ScNb2B4 (Immm)

The starting structure is a guess, made by putting other elements into another crystal's structure, and relaxing or resizing it with learned potentials.

Structure relaxed by r2SCAN in our DFT code. Relaxed separately: PBEsol (our DFT code) and the machine-learned potential PET-OMAD-S.

Computing times, on virtual CPUs of a shared AMD EPYC server
Method | k-points | One run
r2SCAN (our DFT code) | 12×12×12 | 86 s on 1 CPU
r2SCAN (VASP) | 12×12×12 | not given
PBEsol (our DFT code) | 12×12×12 | 62 s on 1 CPU
r2SCAN (our DFT code, second run) | 12×12×12 | 37 s on 1 CPU
HSE06 (our DFT code) | 11×11×11 | 41 s on 8 CPUs
HISS (our DFT code) | 11×11×11 | 37 s on 8 CPUs
PET-OMAD-S | n/a | under 1 s on 1 CPU
One run is the wall time to compute the 7-atom cell from scratch, at fixed geometry with those k-points, plus any analysis of its bands, orbitals and charges, which differs between methods.

The density of states is a broadened average over interpolated bands, and can be 20% or more from the value at the Fermi level itself.

Property | Method and value
Formation energy (eV/atom) | r2SCAN gives −0.877, PBEsol gives −0.873, PET-OMAD-S gives −0.880
Volume per atom (Å³) | r2SCAN gives 10.74, PBEsol gives 10.54, PET-OMAD-S gives 10.54
Bulk modulus (GPa) | PBEsol gives 249, PET-OMAD-S gives 217
Density of states at E_F (states/eV per atom) | r2SCAN gives 0.22, PBEsol gives 0.24
Shear modulus (GPa) | PBEsol gives 217, PET-OMAD-S gives 181
Debye temperature from elasticity (K) | PBEsol gives 887, PET-OMAD-S gives 811

It has no band gap in r2SCAN, and the states at the Fermi level are mainly Nb d and Sc d. It has none in HSE06 or HISS either.

At 0 K, PBEsol finds no imaginary vibration at the zone centre.

The crystal is orthorhombic (Immm). Its primitive cell in JSON:
{"lattice_angstrom": [[-3.1296, 0.0, 0.0], [0.0, 3.3864, 0.0], [1.5648, -1.6932, -7.0954]], "species": ["B", "B", "B", "B", "Sc", "Nb", "Nb"], "fractional": [[0.5646, 0.5646, 0.1291], [0.4354, 0.4354, 0.8709], [0.1327, 0.6327, 0.2655], [0.8673, 0.3673, 0.7345], [0.0, 0.0, 0.0], [0.315, 0.815, 0.6301], [0.685, 0.185, 0.3699]]}